Relaxed structures: Fm-3m LiCl(100) on Fm-3m KF(100)

1 cell of LiCl(100) on 1 of KF(100), with [01-1] along [011]; the film is strained by +3.8% and +3.8% in the plane and −2.2% along its normal. The learned potential PET-MAD placed the film on the substrate, for up to three pairs of terminations. DFT then relaxed up to 6 Å on each side of the interface, with the rest of the substrate held and the rest of the film rigid, and the same atoms of each slab alone.

The interface (8 Cl, 7 F, 7 K and 8 Li atoms), relaxed in r2SCAN+rVV10:
30
Lattice="3.7311 0 0 0 3.7311 0 0 0 50.4" pbc="T T F"
K 0 0 7.166
F 1.865 1.864 7.189
F 0.004 0.005 9.8
K 1.875 1.873 9.813
K 0 0 12.456
F 1.866 1.866 12.456
F 0 0 15.095
K 1.866 1.866 15.095
K 0 0 17.733
F 1.866 1.866 17.733
K 1.869 1.864 20.396
F 3.731 3.72 20.365
K 3.728 3.721 22.969
F 1.862 1.846 23.161
Li 1.853 1.831 25.728
Cl 0.008 3.654 25.856
Cl 1.871 1.796 28.283
Li 3.723 3.683 28.305
Li 1.866 1.796 30.765
Cl 0 3.662 30.765
Cl 1.866 1.796 33.25
Li 0 3.662 33.25
Li 1.866 1.796 35.734
Cl 0 3.662 35.734
Cl 1.866 1.796 38.219
Li 0 3.662 38.219
Li 1.879 1.806 40.739
Cl 3.73 3.659 40.677
Li 0.003 3.666 43.06
Cl 1.868 1.793 43.234

The strained slab of Fm-3m LiCl(100) alone (8 Cl and 8 Li atoms), relaxed in r2SCAN+rVV10:
16
Lattice="3.7311 0 0 0 3.7311 0 0 0 30.72" pbc="T T F"
Cl 0.001 3.658 6.619
Li 1.865 1.797 6.792
Li 3.73 3.662 9.114
Cl 1.867 1.794 9.175
Li 1.866 1.796 11.633
Cl 0 3.662 11.633
Cl 1.866 1.796 14.117
Li 0 3.662 14.117
Li 1.866 1.796 16.602
Cl 0 3.662 16.602
Cl 1.866 1.796 19.087
Li 0 3.662 19.087
Cl 3.73 3.659 21.545
Li 1.879 1.806 21.607
Li 0.003 3.666 23.928
Cl 1.868 1.793 24.101
